Relaxed structures from a DFT study of the asymmetric 83° grain boundary (1 0 -1)/(-3 3 -2) in C11b WSi2

They can include metastable forms and reference structures, such as a clean host or a free molecule. Learned potentials proposed many of the starting structures, and made any amorphous part.

A form of the boundary (176 Si and 88 W atoms), relaxed in r2SCAN:
264
Lattice="9.0565 0 -0.0045 -0.0274 11.9651 -0.0023 1.0348 -2.153 33.18" pbc="T T T"
Si 0.542 1.919 0.495
Si 5.07 1.919 0.495
Si 3.937 4.913 0.495
Si 8.465 4.913 0.494
Si 2.804 7.902 0.485
Si 7.333 7.902 0.485
Si 1.667 10.888 0.484
Si 6.195 10.888 0.484
W 2.808 2.778 1.5
W 7.336 2.778 1.5
W 1.677 5.765 1.487
W 6.205 5.765 1.487
W 0.547 8.752 1.468
W 5.075 8.752 1.468
W 3.933 11.754 1.478
W 8.461 11.754 1.478
Si 1.697 0.633 2.46
Si 6.225 0.633 2.46
Si 0.551 3.635 2.488
Si 5.079 3.635 2.488
Si 3.948 6.626 2.481
Si 8.476 6.626 2.481
Si 2.811 9.62 2.486
Si 7.34 9.62 2.486
Si 0.536 10.43 3.437
Si 5.064 10.43 3.437
Si 3.918 1.504 3.505
Si 8.446 1.504 3.505
Si 2.81 4.492 3.476
Si 7.338 4.492 3.476
Si 1.663 7.463 3.459
Si 6.191 7.463 3.459
W 3.935 8.319 4.428
W 8.463 8.319 4.428
W 2.804 11.302 4.409
W 7.332 11.302 4.409
W 1.674 2.366 4.451
W 6.202 2.366 4.451
W 0.539 5.336 4.464
W 5.067 5.336 4.464
Si 0.653 0.208 5.286
Si 5.181 0.208 5.285
Si 1.66 9.154 5.431
Si 6.189 9.154 5.431
Si 3.943 3.241 5.494
Si 8.471 3.24 5.494
Si 2.8 6.182 5.505
Si 7.328 6.182 5.504
Si 1.662 4.077 6.416
Si 6.19 4.076 6.416
Si 3.87 9.974 6.412
Si 8.398 9.974 6.413
Si 0.493 6.972 6.47
Si 5.021 6.972 6.47
Si 2.007 1.675 6.893
Si 6.534 1.675 6.893
Si 3.865 0.274 7.291
Si 8.393 0.275 7.291
W 2.777 7.904 7.342
W 7.305 7.904 7.342
W 1.615 10.963 7.385
W 6.144 10.963 7.385
W 3.91 4.876 7.52
W 8.438 4.876 7.52
Si 0.602 8.758 8.203
Si 5.13 8.758 8.203
Si 1.604 5.92 8.482
Si 6.133 5.92 8.482
W 1.649 3.369 8.801
W 6.177 3.369 8.801
Si 3.92 2.274 8.875
Si 8.448 2.276 8.874
Si 1.632 0.823 9.336
Si 6.161 0.823 9.336
W 3.913 -0.446 9.627
W 8.441 -0.446 9.627
Si 1.666 10.266 9.867
Si 6.194 10.266 9.868
Si 3.896 6.31 10.109
Si 8.425 6.31 10.112
Si 3.769 8.908 10.108
Si 8.297 8.908 10.108
W 1.622 7.669 10.351
W 6.15 7.669 10.351
Si 1.641 5.101 10.786
Si 6.169 5.101 10.786
W 3.901 3.85 10.949
W 8.429 3.85 10.949
Si 1.637 2.552 11.258
Si 6.166 2.552 11.258
Si 3.908 1.266 11.463
Si 8.436 1.266 11.463
W 1.643 -0.011 11.815
W 6.172 -0.011 11.815
Si 3.886 10.683 12.052
Si 8.415 10.683 12.052
Si 1.609 9.377 12.3
Si 6.137 9.377 12.3
W 3.889 8.12 12.538
W 8.417 8.119 12.537
Si 1.625 6.819 12.735
Si 6.153 6.819 12.735
Si 3.895 5.533 12.925
Si 8.424 5.533 12.925
W 1.634 4.25 13.249
W 6.162 4.25 13.249
Si 3.898 2.994 13.467
Si 8.426 2.994 13.467
Si 1.639 1.692 13.748
Si 6.167 1.692 13.748
W 3.905 0.423 14.003
W 8.433 0.423 14.003
Si 1.643 -0.859 14.255
Si 6.171 -0.859 14.255
Si 3.88 9.794 14.485
Si 8.408 9.794 14.485
W 1.619 8.526 14.753
W 6.147 8.526 14.753
Si 3.885 7.251 14.976
Si 8.414 7.251 14.976
Si 1.625 5.957 15.226
Si 6.153 5.957 15.226
W 3.893 4.691 15.463
W 8.421 4.691 15.464
Si 1.632 3.42 15.72
Si 6.16 3.42 15.72
Si 3.9 2.126 15.967
Si 8.428 2.126 15.967
W 1.638 0.848 16.221
W 6.166 0.848 16.221
Si 3.904 -0.427 16.461
Si 8.432 -0.427 16.461
Si 1.615 10.233 16.72
Si 6.143 10.233 16.72
W 3.881 8.958 16.959
W 8.409 8.958 16.96
Si 1.619 7.68 17.213
Si 6.148 7.68 17.213
Si 3.887 6.386 17.46
Si 8.415 6.386 17.46
W 1.626 5.115 17.717
W 6.154 5.115 17.717
Si 3.894 3.849 17.954
Si 8.422 3.849 17.954
Si 1.634 2.554 18.204
Si 6.162 2.554 18.204
W 3.9 1.28 18.427
W 8.428 1.28 18.427
Si 1.639 0.012 18.695
Si 6.167 0.012 18.695
Si 3.876 10.664 18.925
Si 8.404 10.665 18.925
W 1.614 9.382 19.178
W 6.142 9.382 19.178
Si 3.88 8.114 19.432
Si 8.408 8.114 19.432
Si 1.621 6.812 19.713
Si 6.149 6.812 19.713
W 3.885 5.556 19.931
W 8.413 5.556 19.931
Si 1.624 4.273 20.255
Si 6.152 4.273 20.256
Si 3.894 2.987 20.445
Si 8.422 2.987 20.445
W 1.63 1.686 20.643
W 6.158 1.686 20.642
Si 3.91 0.429 20.88
Si 8.439 0.429 20.88
Si 1.633 -0.878 21.128
Si 6.161 -0.878 21.128
W 3.876 9.817 21.366
W 8.404 9.817 21.366
Si 1.611 8.54 21.717
Si 6.139 8.54 21.717
Si 3.882 7.254 21.922
Si 8.41 7.254 21.922
W 1.618 5.956 22.231
W 6.146 5.956 22.231
Si 3.878 4.705 22.394
Si 8.406 4.705 22.394
W 3.898 2.136 22.829
W 8.426 2.136 22.829
Si 1.75 0.897 23.072
Si 6.278 0.898 23.072
Si 1.623 3.495 23.069
Si 6.151 3.496 23.071
Si 3.853 -0.46 23.313
Si 8.381 -0.46 23.313
W 1.607 10.252 23.553
W 6.135 10.251 23.553
Si 3.886 8.983 23.844
Si 8.415 8.983 23.844
Si 1.599 7.53 24.307
Si 6.128 7.532 24.305
W 3.87 6.436 24.379
W 8.398 6.436 24.379
Si 3.915 3.885 24.698
Si 8.443 3.886 24.698
Si 4.917 1.047 24.977
Si 9.445 1.048 24.977
W 1.609 4.93 25.66
W 6.137 4.929 25.661
W 3.904 -1.157 25.795
W 8.432 -1.157 25.795
W 2.742 1.902 25.839
W 7.271 1.902 25.839
Si 1.654 9.531 25.889
Si 6.183 9.531 25.889
Si 3.513 8.131 26.287
Si 8.04 8.13 26.287
Si 5.026 2.833 26.71
Si 9.554 2.834 26.71
Si 1.649 -0.169 26.768
Si 6.178 -0.168 26.768
Si 3.857 5.729 26.764
Si 8.386 5.729 26.764
Si 3.859 0.652 27.749
Si 8.387 0.652 27.749
Si 2.719 3.624 27.676
Si 7.247 3.624 27.676
Si 1.576 6.565 27.686
Si 6.105 6.565 27.686
Si 4.866 9.597 27.895
Si 9.395 9.597 27.894
W 4.98 4.47 28.717
W 9.508 4.47 28.717
W 3.845 7.44 28.729
W 8.373 7.44 28.729
W 2.715 -1.497 28.771
W 7.243 -1.497 28.771
W 1.584 1.487 28.752
W 6.112 1.487 28.753
Si 4.983 -0.624 29.743
Si 9.512 -0.624 29.743
Si 3.856 2.342 29.721
Si 8.384 2.342 29.721
Si 2.709 5.314 29.704
Si 7.237 5.314 29.704
Si 1.601 8.301 29.675
Si 6.129 8.301 29.675
Si 2.708 0.185 30.694
Si 7.236 0.185 30.694
Si 1.572 3.18 30.699
Si 6.1 3.18 30.699
Si 4.968 6.171 30.692
Si 9.496 6.171 30.692
Si 3.822 9.172 30.72
Si 8.351 9.172 30.72
W 1.586 -1.949 31.702
W 6.114 -1.949 31.702
W 4.972 1.054 31.712
W 9.5 1.054 31.712
W 3.842 4.04 31.693
W 8.37 4.04 31.693
W 2.711 7.027 31.68
W 7.239 7.027 31.68
Si 3.852 -1.082 32.696
Si 8.38 -1.082 32.696
Si 2.715 1.904 32.695
Si 7.243 1.904 32.695
Si 1.583 4.892 32.686
Si 6.111 4.892 32.686
Si 4.977 7.887 32.685
Si 9.505 7.887 32.685

A form of the boundary (176 Si and 88 W atoms), relaxed in r2SCAN:
264
Lattice="9.0565 0 0.0012 -0.0274 11.9651 -0.0064 1.0143 -2.1418 33.1818" pbc="T T T"
Si 0.542 1.919 0.495
Si 5.07 1.919 0.495
Si 3.936 4.913 0.495
Si 8.465 4.913 0.495
Si 2.804 7.902 0.485
Si 7.333 7.902 0.485
Si 1.667 10.888 0.484
Si 6.195 10.888 0.484
W 2.808 2.778 1.5
W 7.336 2.778 1.5
W 1.677 5.765 1.487
W 6.205 5.765 1.487
W 0.547 8.752 1.468
W 5.075 8.752 1.468
W 3.933 11.754 1.478
W 8.461 11.754 1.478
Si 1.697 0.633 2.46
Si 6.225 0.633 2.46
Si 0.551 3.635 2.488
Si 5.079 3.635 2.488
Si 3.948 6.626 2.481
Si 8.476 6.626 2.481
Si 2.811 9.62 2.486
Si 7.34 9.62 2.486
Si 0.536 10.43 3.437
Si 5.064 10.43 3.437
Si 3.918 1.504 3.505
Si 8.446 1.504 3.505
Si 2.81 4.492 3.476
Si 7.338 4.492 3.476
Si 1.663 7.463 3.459
Si 6.191 7.463 3.459
W 3.935 8.319 4.428
W 8.464 8.319 4.428
W 2.804 11.302 4.409
W 7.332 11.302 4.409
W 1.674 2.366 4.451
W 6.202 2.366 4.451
W 0.539 5.336 4.464
W 5.067 5.336 4.464
Si 0.653 0.208 5.286
Si 5.181 0.209 5.286
Si 1.66 9.154 5.431
Si 6.189 9.154 5.431
Si 3.943 3.241 5.494
Si 8.471 3.241 5.494
Si 2.8 6.182 5.505
Si 7.328 6.182 5.505
Si 1.661 4.077 6.416
Si 6.19 4.077 6.416
Si 3.87 9.974 6.412
Si 8.398 9.974 6.412
Si 0.493 6.972 6.47
Si 5.021 6.972 6.471
Si 2.006 1.675 6.893
Si 6.535 1.675 6.893
Si 3.864 0.275 7.291
Si 8.393 0.275 7.291
W 2.776 7.904 7.342
W 7.305 7.904 7.342
W 1.615 10.963 7.385
W 6.144 10.963 7.385
W 3.91 4.876 7.52
W 8.438 4.876 7.52
Si 0.602 8.759 8.203
Si 5.13 8.758 8.203
Si 1.604 5.92 8.483
Si 6.132 5.92 8.483
W 1.65 3.37 8.801
W 6.178 3.37 8.801
Si 3.92 2.275 8.874
Si 8.448 2.275 8.875
Si 1.633 0.823 9.336
Si 6.161 0.823 9.336
W 3.913 -0.446 9.627
W 8.441 -0.446 9.627
Si 1.666 10.266 9.867
Si 6.195 10.266 9.867
Si 3.896 6.31 10.113
Si 8.425 6.309 10.108
Si 3.769 8.908 10.108
Si 8.298 8.908 10.109
W 1.622 7.669 10.351
W 6.15 7.669 10.351
Si 1.641 5.101 10.787
Si 6.17 5.101 10.787
W 3.902 3.85 10.949
W 8.43 3.85 10.949
Si 1.638 2.552 11.258
Si 6.166 2.552 11.258
Si 3.908 1.266 11.463
Si 8.437 1.266 11.463
W 1.644 -0.011 11.815
W 6.172 -0.011 11.815
Si 3.887 10.684 12.053
Si 8.415 10.684 12.053
Si 1.609 9.377 12.3
Si 6.137 9.377 12.3
W 3.889 8.119 12.537
W 8.417 8.12 12.538
Si 1.625 6.819 12.735
Si 6.153 6.819 12.735
Si 3.895 5.533 12.925
Si 8.424 5.533 12.925
W 1.634 4.25 13.249
W 6.162 4.25 13.249
Si 3.898 2.994 13.467
Si 8.427 2.994 13.467
Si 1.639 1.692 13.748
Si 6.167 1.692 13.748
W 3.905 0.423 14.003
W 8.433 0.423 14.003
Si 1.643 -0.859 14.255
Si 6.171 -0.859 14.255
Si 3.88 9.794 14.486
Si 8.408 9.794 14.485
W 1.619 8.526 14.753
W 6.147 8.526 14.753
Si 3.886 7.251 14.976
Si 8.414 7.251 14.977
Si 1.625 5.957 15.227
Si 6.154 5.957 15.227
W 3.893 4.69 15.464
W 8.421 4.69 15.464
Si 1.632 3.42 15.72
Si 6.16 3.42 15.72
Si 3.9 2.126 15.967
Si 8.428 2.126 15.967
W 1.638 0.848 16.221
W 6.166 0.848 16.221
Si 3.904 -0.427 16.461
Si 8.432 -0.427 16.461
Si 1.615 10.233 16.72
Si 6.143 10.233 16.72
W 3.881 8.958 16.96
W 8.41 8.958 16.96
Si 1.62 7.68 17.213
Si 6.148 7.68 17.213
Si 3.887 6.386 17.46
Si 8.416 6.386 17.461
W 1.626 5.115 17.717
W 6.155 5.115 17.717
Si 3.894 3.849 17.954
Si 8.422 3.849 17.954
Si 1.634 2.554 18.204
Si 6.162 2.554 18.204
W 3.9 1.28 18.427
W 8.428 1.28 18.427
Si 1.639 0.012 18.695
Si 6.168 0.012 18.695
Si 3.876 10.664 18.925
Si 8.405 10.664 18.925
W 1.614 9.382 19.178
W 6.142 9.382 19.178
Si 3.88 8.114 19.432
Si 8.409 8.114 19.432
Si 1.621 6.812 19.713
Si 6.149 6.812 19.713
W 3.885 5.556 19.932
W 8.414 5.556 19.932
Si 1.624 4.273 20.256
Si 6.152 4.273 20.256
Si 3.894 2.987 20.446
Si 8.423 2.987 20.446
W 1.63 1.686 20.643
W 6.158 1.686 20.643
Si 3.911 0.429 20.88
Si 8.439 0.429 20.88
Si 1.633 -0.878 21.128
Si 6.161 -0.878 21.128
W 3.876 9.817 21.366
W 8.404 9.817 21.366
Si 1.611 8.54 21.717
Si 6.139 8.54 21.717
Si 3.882 7.254 21.923
Si 8.41 7.254 21.923
W 1.618 5.956 22.231
W 6.146 5.956 22.231
Si 3.878 4.705 22.394
Si 8.406 4.705 22.394
W 3.898 2.136 22.83
W 8.426 2.136 22.83
Si 1.75 0.898 23.072
Si 6.278 0.897 23.072
Si 1.623 3.496 23.072
Si 6.151 3.495 23.068
Si 3.853 -0.46 23.313
Si 8.381 -0.46 23.313
W 1.607 10.252 23.553
W 6.135 10.251 23.553
Si 3.887 8.983 23.844
Si 8.415 8.983 23.844
Si 1.6 7.531 24.306
Si 6.128 7.531 24.306
W 3.87 6.436 24.379
W 8.398 6.436 24.379
Si 3.916 3.885 24.698
Si 8.444 3.885 24.698
Si 4.918 1.047 24.977
Si 9.446 1.047 24.977
W 1.61 4.929 25.66
W 6.138 4.93 25.66
W 3.904 -1.158 25.795
W 8.432 -1.158 25.795
W 2.743 1.902 25.839
W 7.271 1.902 25.839
Si 1.655 9.531 25.889
Si 6.183 9.531 25.889
Si 3.513 8.13 26.287
Si 8.041 8.13 26.288
Si 5.026 2.833 26.71
Si 9.555 2.833 26.71
Si 1.65 -0.168 26.768
Si 6.178 -0.168 26.768
Si 3.858 5.729 26.764
Si 8.386 5.729 26.764
Si 3.859 0.652 27.75
Si 8.387 0.652 27.75
Si 2.719 3.624 27.676
Si 7.248 3.624 27.676
Si 1.577 6.565 27.686
Si 6.105 6.565 27.686
Si 4.867 9.597 27.895
Si 9.395 9.597 27.895
W 4.98 4.47 28.717
W 9.509 4.47 28.717
W 3.845 7.44 28.729
W 8.374 7.44 28.729
W 2.715 -1.497 28.772
W 7.244 -1.497 28.772
W 1.584 1.487 28.753
W 6.112 1.487 28.753
Si 4.984 -0.624 29.744
Si 9.512 -0.624 29.744
Si 3.856 2.342 29.721
Si 8.385 2.342 29.721
Si 2.709 5.314 29.705
Si 7.238 5.314 29.705
Si 1.601 8.301 29.676
Si 6.13 8.301 29.676
Si 2.708 0.185 30.695
Si 7.236 0.185 30.695
Si 1.572 3.18 30.7
Si 6.1 3.18 30.7
Si 4.968 6.171 30.692
Si 9.497 6.171 30.692
Si 3.823 9.172 30.72
Si 8.351 9.172 30.72
W 1.586 -1.949 31.702
W 6.115 -1.949 31.702
W 4.973 1.054 31.712
W 9.501 1.054 31.712
W 3.842 4.04 31.693
W 8.371 4.04 31.693
W 2.711 7.027 31.681
W 7.24 7.027 31.681
Si 3.853 -1.082 32.697
Si 8.381 -1.082 32.697
Si 2.715 1.903 32.695
Si 7.243 1.904 32.695
Si 1.583 4.892 32.686
Si 6.111 4.892 32.686
Si 4.977 7.887 32.686
Si 9.506 7.887 32.686

A form of the boundary (176 Si and 88 W atoms), relaxed in r2SCAN:
264
Lattice="9.0565 0 -0.0035 -0.0274 11.9651 0.0062 0.9015 -1.7938 33.3564" pbc="T T T"
Si 0.545 1.923 0.493
Si 5.075 1.918 0.49
Si 3.936 4.918 0.49
Si 8.464 4.915 0.501
Si 2.801 7.898 0.485
Si 7.335 7.893 0.491
Si 1.661 10.889 0.484
Si 6.193 10.891 0.489
W 2.815 2.778 1.484
W 7.341 2.777 1.509
W 1.674 5.769 1.49
W 6.207 5.769 1.499
W 0.548 8.753 1.47
W 5.072 8.755 1.471
W 3.927 11.75 1.478
W 8.461 11.746 1.479
Si 1.695 0.626 2.469
Si 6.221 0.632 2.47
Si 0.559 3.633 2.492
Si 5.082 3.637 2.474
Si 8.481 6.633 2.512
Si 3.939 6.651 2.493
Si 2.803 9.611 2.481
Si 7.347 9.6 2.472
Si 2.795 4.508 3.434
Si 5.041 10.428 3.436
Si 3.921 1.504 3.463
Si 8.464 1.485 3.459
Si 7.347 4.488 3.479
Si 1.663 7.462 3.499
Si 6.198 7.492 3.47
Si 0.517 10.432 3.464
W 1.679 2.343 4.437
W 5.09 5.355 4.446
W 3.919 8.345 4.444
W 8.464 8.327 4.44
W 2.792 11.339 4.442
W 7.307 11.318 4.409
W 6.186 2.335 4.48
W 0.56 5.312 4.514
Si 5.097 0.098 5.316
Si 3.884 3.342 5.349
Si 0.562 0.119 5.405
Si 8.445 3.214 5.505
Si 2.846 6.191 5.525
Si 7.34 6.213 5.51
Si 1.671 9.173 5.485
Si 6.182 9.194 5.459
Si 7.481 0.965 6.378
Si 6.199 4.112 6.393
Si 5.041 7.048 6.404
Si 2.818 1.05 6.455
Si 1.76 3.966 6.458
Si 0.507 7.003 6.462
Si 3.846 10.184 6.619
Si 8.359 10.222 6.639
Si 5.172 1.852 7.024
W 0.573 1.834 7.244
W 7.288 7.949 7.339
W 2.817 7.856 7.44
W 1.616 10.936 7.403
W 6.105 11.037 7.374
W 8.458 4.842 7.502
Si 0.598 8.797 8.222
Si 5.138 8.795 8.241
Si 3.739 4.951 8.63
Si 1.353 6.1 8.612
Si 6.585 6.048 8.719
W 5.915 3.629 8.868
W 1.64 3.624 9.001
Si 8.155 2.487 9.051
Si 3.785 2.325 9.206
Si 1.696 0.949 9.29
Si 6.106 0.967 9.283
W 8.382 -0.216 9.564
W 3.88 -0.272 9.7
Si 1.615 10.44 9.882
Si 6.145 10.448 9.87
Si 3.722 9.108 10.113
Si 8.259 9.141 10.127
W 1.548 7.858 10.445
W 6.129 7.852 10.444
Si 3.84 6.612 10.538
Si 8.391 6.575 10.594
Si 1.581 5.288 10.925
Si 6.043 5.277 10.938
W 3.837 4.041 11.134
W 8.341 4.033 11.058
Si 6.085 2.729 11.34
Si 1.558 2.728 11.363
Si 8.374 1.436 11.495
Si 3.851 1.427 11.596
W 1.577 0.182 11.84
W 6.126 0.174 11.855
Si 8.363 10.892 12.034
Si 3.833 10.871 12.072
Si 1.548 9.579 12.365
Si 6.086 9.573 12.356
W 3.829 8.295 12.599
W 8.355 8.297 12.595
Si 1.559 7.022 12.861
Si 6.093 7.018 12.862
Si 3.824 5.724 13.084
Si 8.353 5.717 13.086
W 1.554 4.442 13.355
W 6.103 4.438 13.359
Si 8.358 3.165 13.546
Si 3.828 3.174 13.588
Si 1.571 1.87 13.834
Si 6.105 1.869 13.827
W 3.838 0.601 14.078
W 8.374 0.603 14.06
Si 1.579 -0.666 14.323
Si 6.111 -0.666 14.314
Si 3.819 9.992 14.571
Si 8.345 9.994 14.561
W 1.558 8.727 14.834
W 6.083 8.725 14.833
Si 3.822 7.458 15.069
Si 8.35 7.458 15.066
Si 6.089 6.149 15.327
Si 1.559 6.151 15.33
W 3.827 4.88 15.561
W 8.355 4.878 15.56
Si 1.564 3.605 15.816
Si 6.096 3.603 15.813
Si 3.834 2.303 16.061
Si 8.362 2.302 16.05
W 1.573 1.032 16.308
W 6.101 1.033 16.302
Si 8.368 -0.236 16.544
Si 3.839 -0.239 16.555
Si 1.55 10.425 16.814
Si 6.078 10.428 16.802
W 8.345 9.156 17.05
W 3.817 9.155 17.056
Si 1.555 7.886 17.308
Si 6.083 7.886 17.297
Si 3.821 6.586 17.544
Si 8.354 6.583 17.541
W 1.562 5.311 17.797
W 6.09 5.308 17.797
Si 3.828 4.04 18.031
Si 8.359 4.037 18.027
Si 1.567 2.731 18.292
Si 6.095 2.731 18.289
W 3.834 1.463 18.525
W 8.359 1.461 18.524
Si 1.573 0.195 18.796
Si 6.098 0.197 18.787
Si 3.806 10.854 19.043
Si 8.338 10.854 19.035
W 1.544 9.585 19.297
W 6.08 9.588 19.28
Si 3.813 8.319 19.531
Si 8.347 8.318 19.523
Si 1.56 7.023 19.812
Si 6.09 7.014 19.769
W 8.364 5.746 20.003
W 3.815 5.75 19.999
Si 1.565 4.472 20.272
Si 6.093 4.465 20.274
Si 3.824 3.171 20.496
Si 8.359 3.167 20.497
W 1.563 1.891 20.762
W 6.088 1.893 20.758
Si 3.832 0.616 21.002
Si 8.37 0.61 20.993
Si 1.554 -0.703 21.324
Si 6.084 -0.683 21.286
W 3.791 10.015 21.502
W 8.34 10.007 21.518
Si 6.067 8.762 21.761
Si 1.543 8.753 21.862
Si 3.832 7.46 22.018
Si 8.359 7.461 21.995
W 6.081 6.148 22.224
W 1.577 6.156 22.3
Si 3.875 4.912 22.42
Si 8.337 4.9 22.433
Si 1.527 3.613 22.764
Si 6.077 3.576 22.82
W 3.789 2.336 22.914
W 8.369 2.331 22.913
Si 1.659 1.047 23.231
Si 6.196 1.081 23.244
Si 3.773 -0.259 23.488
Si 8.303 -0.251 23.476
W 6.038 10.46 23.657
W 1.536 10.404 23.793
Si 3.811 9.221 24.074
Si 8.221 9.239 24.068
Si 6.133 7.864 24.151
Si 1.763 7.701 24.307
W 8.277 6.564 24.357
W 4.002 6.559 24.49
Si 3.332 4.141 24.638
Si 8.565 4.089 24.746
Si 6.179 5.238 24.727
Si 4.78 1.394 25.117
Si 9.32 1.391 25.136
W 7.1 2.332 25.918
W 1.459 5.346 25.856
W 3.813 -0.849 25.983
W 8.302 -0.748 25.954
W 2.63 2.239 26.019
W 9.344 8.354 26.114
Si 4.745 8.337 26.334
Si 1.559 -0.033 26.719
Si 6.071 0.004 26.739
Si 9.411 3.185 26.896
Si 8.158 6.223 26.9
Si 7.099 9.138 26.902
Si 4.876 3.14 26.954
Si 3.719 6.077 26.965
Si 2.436 9.224 26.98
Si 2.578 3.975 27.848
Si 7.071 3.998 27.833
Si 3.736 0.994 27.899
Si 8.246 1.015 27.873
Si 1.473 6.975 27.853
Si 6.034 6.846 28.009
Si 4.821 10.09 28.042
Si 9.355 10.069 27.953
W 9.358 4.876 28.844
W 7.126 -1.151 28.916
W 2.611 -1.13 28.949
W 5.999 1.843 28.914
W 1.454 1.862 28.918
W 4.828 4.834 28.912
W 8.239 7.846 28.921
W 3.732 7.854 28.878
Si 4.876 -0.239 29.922
Si 9.4 -0.244 29.893
Si 3.72 2.696 29.887
Si 8.255 2.726 29.859
Si 2.57 5.701 29.879
Si 7.123 5.68 29.924
Si 1.453 8.703 29.899
Si 5.997 8.685 29.894
Si 1.437 3.555 30.845
Si 2.571 0.588 30.885
Si 7.115 0.577 30.877
Si 5.979 3.537 30.865
Si 4.835 6.552 30.884
Si 9.359 6.555 30.865
Si 3.696 9.556 30.888
Si 8.223 9.562 30.889
W 2.577 7.411 31.849
W 1.457 -1.557 31.879
W 5.99 -1.561 31.88
W 4.845 1.433 31.887
W 9.369 1.435 31.888
W 3.71 4.419 31.858
W 8.243 4.419 31.868
W 7.103 7.41 31.874
Si 3.725 -0.702 32.869
Si 8.257 -0.7 32.873
Si 2.583 2.295 32.867
Si 7.116 2.29 32.873
Si 1.453 5.273 32.857
Si 5.981 5.27 32.868
Si 4.843 8.27 32.868
Si 9.372 8.265 32.865
